Relaxed point defects in La2Si2O7 (P21/c)

Each is one defect in a periodic cell, named by the atoms that it adds and removes. Nearby atoms may have rearranged, and its site needn't be the most stable one. Unless it was free, the lattice is the bulk crystal's, which may come from another functional.

One interstitial Ni atom (La16NiO56Si16), relaxed in r2SCAN with the lattice free:
89
Lattice="5.4177 8.7949 0.0313 5.4646 -8.8289 -0.0409 16.2584 -0.108 -13.2116" pbc="T T T"
Si 17.719 -2.379 -12.867
Si 23.17 -2.402 -12.852
O 21.805 -3.191 -12.431
O 17.679 -0.837 -12.37
O 21.784 5.608 -12.405
O 23.177 -0.869 -12.331
O 18.96 -3.231 -12.191
La 17.661 3.316 -12.054
La 23.094 3.297 -12.058
O 18.937 5.554 -12.149
O 19.997 -6.572 -12.038
O 19.963 2.229 -12.021
O 22.584 1.337 -10.963
Si 17.529 -0.203 -10.879
Si 22.985 -0.22 -10.853
O 17.157 1.365 -10.941
La 14.936 -2.858 -10.157
La 20.336 -2.872 -10.154
O 16.3 -0.863 -10.049
O 21.75 -0.897 -10.04
O 18.894 -0.451 -10.022
O 18.987 -5.28 -9.859
O 16.386 -4.881 -9.913
O 13.446 -0.384 -9.94
O 16.385 3.951 -9.867
O 18.981 3.545 -9.819
La 20.382 1.521 -9.714
La 14.943 1.573 -9.683
Si 17.743 -4.626 -9.045
O 18.084 -3.052 -9.004
Si 17.747 4.219 -9.021
O 18.1 5.783 -8.922
O 15.325 -2.166 -7.852
La 12.144 -1.058 -7.788
La 17.653 -1.117 -7.831
O 15.064 6.861 -7.799
O 16.379 1.125 -7.678
O 10.906 1.192 -7.663
O 18.984 1.2 -7.522
O 17.685 3.522 -7.506
O 12.136 3.597 -7.505
O 13.489 1.263 -7.384
Si 17.633 1.939 -7.015
Si 12.123 2.061 -6.98
Ni 16.282 4.327 -6.609
Si 15.024 -2.203 -6.268
Si 9.514 -2.081 -6.234
O 13.658 -1.404 -5.864
O 9.462 -3.663 -5.742
O 15.011 -3.739 -5.743
O 8.163 -1.341 -5.726
O 10.768 -1.267 -5.57
O 16.241 -1.333 -5.585
La 15.004 0.917 -5.46
O 12.083 -7.003 -5.45
La 9.494 0.976 -5.417
O 11.822 2.025 -5.397
O 9.048 -5.925 -4.327
Si 9.4 -4.361 -4.228
O 9.063 2.911 -4.244
Si 9.404 4.485 -4.203
La 12.204 -1.714 -3.565
La 6.765 -1.663 -3.534
O 10.762 -4.093 -3.381
O 8.167 -3.686 -3.429
O 8.16 5.138 -3.389
O 13.701 0.242 -3.308
O 10.761 4.739 -3.335
O 8.253 0.31 -3.226
O 10.847 0.722 -3.2
O 5.397 0.755 -3.209
La 6.811 2.73 -3.094
La 12.211 2.717 -3.092
Si 4.162 0.079 -2.396
Si 9.618 0.061 -2.37
O 4.563 -1.478 -2.285
O 9.99 -1.507 -2.307
La 9.486 -3.457 -1.194
La 4.053 -3.438 -1.191
O 7.184 -2.371 -1.228
O 7.15 6.431 -1.21
O 8.21 -5.695 -1.099
O 8.188 3.089 -1.057
O 3.97 0.727 -0.918
O 9.468 0.696 -0.879
O 5.363 -5.75 -0.844
O 5.342 3.05 -0.817
Si 9.428 2.238 -0.382
Si 3.977 2.261 -0.396
